Relaxed point defects in CeO2 (Fm-3m)

Each is one defect in a periodic cell, named by the atoms that it adds and removes. Nearby atoms may have rearranged, and its site needn't be the most stable one. Unless it was free, the lattice is the bulk crystal's, which may come from another functional.

F in place of one O atom (Ce39FO77, charge +1), loosely relaxed in r2SCAN:
117
Lattice="-8.1563 5.4376 8.1563 -8.1563 -8.1563 5.4376 8.1563 5.4376 8.1563" pbc="T T T"
O -1.366 -1.363 1.336
Ce -2.718 0.008 2.714
O 1.358 1.363 4.026
O -4.062 -4.062 4.062
O -4.065 -1.349 4.07
O -1.339 -1.338 4.063
O -4.079 1.363 4.081
O -1.367 1.386 4.087
Ce -5.377 -5.379 5.377
Ce -2.702 -2.701 5.432
Ce -5.434 -0.002 5.435
Ce 0.005 0.008 5.44
Ce 2.711 2.716 5.434
Ce -2.736 2.724 5.456
F -6.798 -6.797 6.798
O -6.796 -4.13 6.794
O -4.071 -4.07 6.77
O -6.794 -1.382 6.795
O -4.075 -1.356 6.793
O -1.356 -1.353 6.787
O -6.795 1.348 6.797
O -4.082 1.369 6.804
O -1.362 1.363 6.801
O 1.356 1.362 6.774
O -6.823 4.067 6.793
O -4.098 4.092 6.818
O -1.374 4.086 6.809
O 1.352 4.081 6.795
O 4.065 4.073 6.781
Ce -5.443 -2.717 8.149
Ce -8.218 -5.377 8.216
Ce -8.152 0 8.156
Ce -2.718 0 8.157
Ce -5.443 2.717 8.163
Ce -0.004 2.721 8.155
Ce -2.72 5.442 8.165
O -9.533 -4.063 9.533
O -6.823 -4.067 9.519
O -4.097 -4.093 9.494
O -9.516 -1.35 9.518
O -4.082 -1.369 9.51
O -1.362 -1.364 9.511
O -6.796 -1.349 9.515
O -9.511 1.362 9.512
O -6.794 1.383 9.518
O -4.074 1.355 9.519
O -1.356 1.353 9.526
O 1.359 1.359 9.505
O -6.796 4.13 9.518
O -4.072 4.07 9.543
O -1.359 4.075 9.52
O 1.359 4.079 9.512
O 4.077 4.082 9.506
Ce -8.159 -2.702 10.891
Ce -2.736 -2.724 10.857
Ce -10.86 0.008 10.863
Ce -5.434 0.002 10.877
Ce 0.005 -0.008 10.873
Ce -8.149 2.722 10.872
Ce -2.703 2.7 10.88
Ce 2.721 2.734 10.858
Ce -5.378 5.379 10.936
Ce 0.001 5.432 10.873
O -9.514 -1.351 12.238
O -6.797 -1.355 12.236
O -4.079 -1.364 12.231
O -1.367 -1.387 12.226
O -12.228 -1.336 12.231
O -4.065 1.348 12.243
O -1.34 1.337 12.249
O -9.504 1.375 12.23
O -6.79 1.361 12.237
O 1.385 1.362 12.224
O -6.772 4.075 12.246
O -4.061 4.061 12.249
O -1.348 4.062 12.239
O 1.367 4.075 12.232
O -4.073 6.774 12.24
O -1.359 6.787 12.23
O 1.359 6.792 12.233
Ce -5.439 -2.717 13.589
Ce -8.156 0.004 13.596
Ce -2.718 -0.009 13.598
Ce -5.435 2.703 13.611
Ce 0.007 2.715 13.597
Ce -2.704 5.429 13.606
Ce -0.002 8.139 13.578
O -9.515 1.362 14.949
O -4.082 6.794 14.95
O -1.376 9.499 14.936
O -12.285 -1.36 14.953
O -9.536 -1.36 14.953
O -6.797 -1.36 14.952
O -4.059 -1.36 14.954
O -1.309 -1.36 14.953
O -6.798 1.358 14.958
O -4.079 1.355 14.961
O -1.367 1.364 14.977
O -6.798 4.078 14.963
O -4.079 4.077 14.963
O -1.355 4.075 14.956
O -1.36 6.787 14.952
Ce -10.877 -0.004 16.304
Ce -5.439 -0.003 16.318
Ce -8.161 2.716 16.314
Ce -2.734 2.731 16.32
Ce -5.443 5.438 16.312
Ce -2.734 8.144 16.305
Ce -0.061 10.815 16.253
O -9.53 1.351 17.662
O -6.804 1.356 17.673
O -4.09 1.364 17.687
O -6.8 4.076 17.696
O -4.083 4.082 17.675
O -4.078 6.799 17.663
Ce -5.445 2.721 19.035
O -6.797 4.074 20.443

F in place of one O atom (Ce20FO39, charge +1), relaxed in HSE06:
60
Lattice="-2.7188 5.4376 8.1563 8.1563 5.4376 2.7188 -8.1563 5.4376 -2.7188" pbc="T T T"
F -6.798 6.8 -1.362
O -4.13 6.792 -1.359
O -4.063 4.067 -1.336
Ce -2.694 2.697 -0.003
Ce 0.002 5.437 0.003
Ce -2.743 8.134 -0.004
Ce -5.376 5.371 0.056
O -6.801 6.807 1.303
O -4.097 9.499 1.345
O -1.376 9.505 1.329
O 1.358 4.043 1.355
O -4.063 4.063 1.362
O -1.361 4.085 1.384
O -4.077 6.77 1.367
O -1.358 6.798 1.368
O 1.359 6.8 1.356
O 1.358 9.558 1.357
Ce 2.716 5.437 2.709
Ce -2.716 5.455 2.736
Ce -5.446 8.167 2.713
Ce 0.007 8.163 2.713
Ce -2.717 10.871 2.707
Ce -0.059 2.791 2.777
O -1.365 4.099 4.09
O 1.333 4.095 4.09
O -4.079 6.81 4.075
O -1.352 6.817 4.1
O 1.372 6.801 4.073
O 4.104 6.782 4.067
O 6.849 6.793 4.071
O -9.543 9.515 4.075
O -6.808 9.539 4.093
O -4.079 9.519 4.076
O -1.348 9.538 4.056
O 1.387 9.515 4.075
O -4.079 12.227 4.075
O -1.37 12.267 4.076
Ce 2.739 8.145 5.431
Ce -2.711 8.166 5.437
Ce -5.44 10.871 5.442
Ce 0 10.904 5.41
Ce -2.739 13.583 5.438
Ce 0 5.466 5.458
O -4.079 6.769 6.783
O -1.355 6.807 6.846
O 1.369 6.831 6.793
O -4.059 9.499 6.804
O -1.332 9.533 6.778
O 1.364 9.538 6.778
O 4.078 9.519 6.794
O -4.104 12.22 6.801
O -1.372 12.24 6.795
O 1.351 12.256 6.768
Ce 0.059 8.228 8.091
Ce 2.716 10.893 8.133
Ce -0.007 13.601 8.155
O 1.359 9.522 9.485
O 4.062 9.5 9.507
O 1.358 12.235 9.5
Ce 5.375 10.809 10.813

F in place of one O atom (Ce20FO39, atomic moments summing to 1 μB), relaxed in HSE06:
60
Lattice="-2.7188 5.4376 8.1563 8.1563 5.4376 2.7188 -8.1563 5.4376 -2.7188" pbc="T T T"
F -6.807 6.813 -1.377
Ce -2.699 2.704 0.001
Ce -5.391 5.388 0.039
Ce 0.012 5.437 0.006
Ce -2.738 8.136 0.001
O -4.113 9.511 1.347
O -1.397 9.511 1.333
O 1.31 9.502 1.303
O -4.027 4.023 1.401
O 1.371 4.036 1.351
O -1.344 4.092 1.377
O -4.04 6.822 1.406
O -1.343 6.795 1.366
O 1.37 6.782 1.351
O -6.86 6.859 1.358
Ce 2.716 5.439 2.706
Ce -2.727 5.454 2.73
Ce -5.451 8.17 2.715
Ce 0.003 8.159 2.712
Ce -2.728 10.873 2.702
Ce -0.063 2.792 2.782
O -9.54 9.518 4.05
O -1.372 4.097 4.075
O 1.327 4.108 4.077
O -4.081 6.809 4.095
O -1.359 6.818 4.095
O 1.37 6.795 4.057
O 4.098 6.775 4.068
O 6.844 6.792 4.073
O -6.817 9.546 4.066
O -4.094 9.519 4.077
O -1.381 9.54 4.051
O 1.316 9.474 4.119
O -4.092 12.232 4.074
O -1.398 12.264 4.072
Ce -0.001 5.467 5.446
Ce -2.712 8.166 5.439
Ce 2.732 8.153 5.421
Ce -5.437 10.871 5.443
Ce -0.005 10.9 5.408
Ce -2.741 13.581 5.436
O -6.787 12.286 6.739
O -4.077 6.769 6.795
O -1.354 6.805 6.838
O 1.363 6.829 6.763
O -6.73 9.467 6.759
O -4.032 9.497 6.81
O -1.321 9.531 6.774
O 1.373 9.542 6.799
O 4.074 9.525 6.813
O -4.077 12.216 6.803
O -1.36 12.241 6.791
O 1.358 12.254 6.789
Ce 0.077 8.229 8.09
Ce 2.714 10.897 8.142
Ce -2.774 16.236 8.093
Ce 0.002 13.596 8.151
O 1.366 9.536 9.499
O 4.07 9.498 9.518
O 1.362 12.23 9.511
